Relaxed structures: I41/amd Sn(101) on Pm-3n V3Sn(111)

4 cells of Sn(101) on 2 of V3Sn(111), with [10-1] along [10-1]; the film is strained by +4.8% and +3.4% in the plane and −3.6% along its normal. The learned potential PET-MAD placed the film on the substrate, for up to three pairs of terminations. DFT then relaxed up to 6 Å on each side of the interface, with the rest of the substrate held and the rest of the film rigid, and the same atoms of each slab alone.

The interface (Sn58V54), relaxed in r2SCAN+rVV10:
112
Lattice="6.9687 0 0 0 12.0701 0 0 0 38.4" pbc="T T F"
Sn 6.956 0.002 6.877
Sn 3.471 6.037 6.877
V 4.315 0.601 7.902
V 1.843 1.979 7.898
V 4.282 3.434 7.898
V 0.831 6.636 7.902
V 5.327 8.014 7.898
V 0.797 9.47 7.898
Sn 6.966 4.019 8.274
Sn 3.482 10.054 8.274
V 1.757 0.113 9.058
V 5.99 1.47 9.065
V 2.697 4.454 9.06
V 5.241 6.148 9.058
V 2.506 7.505 9.065
V 6.181 10.489 9.06
Sn 3.481 2.012 10.041
Sn 6.965 8.047 10.041
V 0.823 2.529 10.494
V 5.259 4.053 10.491
V 0.879 5.487 10.49
V 4.308 8.564 10.494
V 1.774 10.088 10.491
V 4.364 11.522 10.49
Sn 3.484 6.034 11.21
Sn 0 12.069 11.21
V 2.589 0.447 12.005
V 5.286 2.018 12.002
V 2.577 3.571 12.005
V 6.073 6.482 12.005
V 1.802 8.053 12.002
V 6.062 9.606 12.005
Sn 0 4.023 12.642
Sn 3.484 10.058 12.642
V 5.226 0 13.353
V 0.871 1.509 13.353
V 4.355 4.526 13.353
V 1.742 6.035 13.353
V 4.355 7.544 13.353
V 0.871 10.561 13.353
Sn 3.484 2.008 14.073
Sn 6.967 8.043 14.07
V 6.093 2.484 14.766
V 1.779 4.03 14.768
V 6.087 5.55 14.765
V 2.608 8.514 14.769
V 5.263 10.064 14.778
V 2.599 11.584 14.766
Sn 0.008 0.007 15.479
Sn 3.496 6.032 15.482
V 0.871 9.59 16.149
V 4.376 0.472 16.179
V 1.727 1.987 16.186
V 4.373 3.541 16.171
V 0.907 6.509 16.174
V 5.204 8.028 16.18
Sn 0.007 4.022 16.81
Sn 3.465 10.051 16.817
V 6.18 1.53 17.645
V 2.576 4.556 17.625
V 6.04 10.606 17.603
V 5.203 5.959 17.668
V 2.701 7.539 17.674
V 1.687 11.987 17.7
Sn 3.5 2 18.235
Sn 0.026 8.061 18.21
V 0.904 2.603 18.934
V 0.818 5.502 18.926
V 4.379 8.633 18.934
V 4.268 11.518 18.939
V 5.338 3.946 18.95
V 1.88 9.979 19.014
Sn 2.999 4.324 20.346
Sn 6.468 10.298 20.343
Sn 5.8 1.295 20.402
Sn 5.417 6.476 20.417
Sn 1.931 0.43 20.497
Sn 2.221 7.408 20.473
Sn 6.966 3.981 21.237
Sn 3.624 10.001 21.311
Sn 2.268 3.957 23.196
Sn 5.231 1.023 23.378
Sn 5.23 6.984 23.396
Sn 2.243 0.933 23.508
Sn 2.234 7.022 23.558
Sn 1.641 10.002 23.635
Sn 5.635 10.03 23.574
Sn 5.797 3.992 23.946
Sn 0.08 0.976 25.963
Sn 3.565 3.993 25.963
Sn 0.08 7.011 25.963
Sn 3.565 10.028 25.963
Sn 3.969 0.975 26.545
Sn 0.485 3.992 26.545
Sn 3.969 7.01 26.545
Sn 0.485 10.027 26.545
Sn 1.8 0.98 28.756
Sn 5.284 3.997 28.756
Sn 1.8 7.015 28.756
Sn 5.284 10.032 28.756
Sn 5.62 0.981 29.181
Sn 2.136 3.998 29.181
Sn 5.62 7.016 29.181
Sn 2.136 10.034 29.181
Sn 3.431 0.984 31.363
Sn 6.915 4.002 31.363
Sn 3.431 7.019 31.363
Sn 6.915 10.037 31.363
Sn 0.456 0.985 31.65
Sn 3.941 4.003 31.65
Sn 0.456 7.02 31.65
Sn 3.941 10.038 31.65

The strained slab of I41/amd Sn(101) alone (Sn40), relaxed in r2SCAN+rVV10:
40
Lattice="6.9687 0 0 0 12.0701 0 0 0 24" pbc="T T F"
Sn 3.71 0.988 6.505
Sn 0.226 4.005 6.505
Sn 3.71 7.023 6.506
Sn 0.225 10.041 6.506
Sn 0.714 0.988 6.703
Sn 4.199 4.005 6.703
Sn 0.714 7.023 6.703
Sn 4.199 10.041 6.703
Sn 5.582 0.988 9.02
Sn 2.098 4.006 9.02
Sn 5.582 7.023 9.021
Sn 2.098 10.041 9.02
Sn 2.411 0.988 9.398
Sn 5.896 4.005 9.399
Sn 2.411 7.023 9.398
Sn 5.896 10.04 9.399
Sn 0.257 0.983 11.704
Sn 3.741 4.001 11.704
Sn 0.257 7.018 11.704
Sn 3.741 10.036 11.704
Sn 4.146 0.982 12.286
Sn 0.661 4 12.286
Sn 4.146 7.017 12.286
Sn 0.661 10.035 12.286
Sn 1.976 0.987 14.497
Sn 5.46 4.005 14.497
Sn 1.976 7.022 14.497
Sn 5.46 10.04 14.497
Sn 5.797 0.989 14.922
Sn 2.313 4.006 14.922
Sn 5.797 7.024 14.922
Sn 2.313 10.041 14.922
Sn 3.608 0.992 17.104
Sn 0.123 4.009 17.104
Sn 3.608 7.027 17.104
Sn 0.123 10.044 17.104
Sn 0.633 0.993 17.391
Sn 4.117 4.01 17.391
Sn 0.633 7.028 17.391
Sn 4.117 10.045 17.391

The interface (Sn58V54), relaxed in r2SCAN+rVV10:
112
Lattice="6.9687 0 0 0 12.0701 0 0 0 38.4" pbc="T T F"
V 4.409 0.647 7.183
V 1.835 1.875 7.18
V 4.193 3.483 7.178
V 0.925 6.682 7.183
V 5.32 7.91 7.18
V 0.709 9.518 7.178
Sn 6.965 4.02 7.348
Sn 3.481 10.055 7.348
V 1.769 0.157 8.235
V 5.951 1.46 8.245
V 2.727 4.417 8.239
V 5.253 6.192 8.235
V 2.466 7.495 8.245
V 6.211 10.452 8.239
Sn 3.482 2.009 9.307
Sn 6.966 8.044 9.307
V 0.783 2.533 9.645
V 5.283 4.081 9.639
V 0.896 5.451 9.638
V 4.267 8.568 9.645
V 1.798 10.116 9.639
V 4.38 11.486 9.638
Sn 3.485 6.031 10.399
Sn 0.001 12.066 10.399
V 2.584 0.431 11.219
V 5.302 2.022 11.215
V 2.565 3.579 11.217
V 6.069 6.466 11.219
V 1.818 8.057 11.215
V 6.049 9.615 11.217
Sn 0 4.023 11.829
Sn 3.484 10.058 11.829
V 5.226 0 12.54
V 0.871 1.509 12.54
V 4.355 4.526 12.54
V 1.742 6.035 12.54
V 4.355 7.544 12.54
V 0.871 10.561 12.54
Sn 3.484 2.012 13.252
Sn 0 8.047 13.252
V 6.072 2.479 13.934
V 6.08 5.567 13.944
V 5.284 10.055 13.927
V 1.774 4.028 13.954
V 2.626 8.516 13.961
V 2.587 11.586 13.976
Sn 6.949 0.017 14.69
Sn 3.49 6.024 14.675
V 5.197 8.013 15.338
V 0.929 9.604 15.346
V 4.37 0.537 15.43
V 1.726 2.037 15.376
V 4.321 3.512 15.381
V 0.886 6.49 15.358
Sn 6.904 4.01 15.981
Sn 3.584 10.043 15.999
V 1.898 12.004 16.628
V 2.49 4.516 16.714
V 2.67 7.597 16.827
V 6.136 1.552 16.884
V 5.218 5.978 16.865
V 6.121 10.576 16.872
Sn 6.941 8.055 17.384
Sn 3.418 2.076 17.545
V 0.696 5.533 18.08
V 1.876 9.871 18.082
V 4.407 11.593 18.099
V 0.823 2.695 18.181
V 4.289 8.623 18.216
V 5.384 3.997 18.255
Sn 0.452 0.006 18.797
Sn 3.333 5.831 18.863
Sn 5.244 1.627 19.887
Sn 5.886 6.825 20.031
Sn 6.053 9.891 19.993
Sn 1.921 7.966 20.162
Sn 0.584 4.262 20.4
Sn 3.167 10.808 20.388
Sn 1.555 1.563 20.959
Sn 4.356 4.166 21.085
Sn 2.933 7.404 23.043
Sn 6.588 10.307 22.998
Sn 6.373 1.283 23.085
Sn 6.553 4.411 23.149
Sn 2.579 10.378 23.279
Sn 3.351 1.265 23.385
Sn 5.894 7.376 23.378
Sn 2.623 4.403 23.541
Sn 1.281 1.337 25.683
Sn 4.765 4.354 25.683
Sn 1.281 7.372 25.683
Sn 4.765 10.389 25.683
Sn 4.36 1.336 26.265
Sn 0.876 4.353 26.265
Sn 4.36 7.371 26.265
Sn 0.876 10.388 26.265
Sn 6.53 1.341 28.476
Sn 3.046 4.358 28.476
Sn 6.53 7.376 28.476
Sn 3.046 10.393 28.476
Sn 2.709 1.342 28.901
Sn 6.193 4.359 28.901
Sn 2.709 7.377 28.901
Sn 6.193 10.394 28.901
Sn 4.899 1.345 31.083
Sn 1.414 4.363 31.083
Sn 4.899 7.38 31.083
Sn 1.414 10.398 31.083
Sn 0.905 1.346 31.37
Sn 4.389 4.364 31.37
Sn 0.905 7.381 31.37
Sn 4.389 10.399 31.37
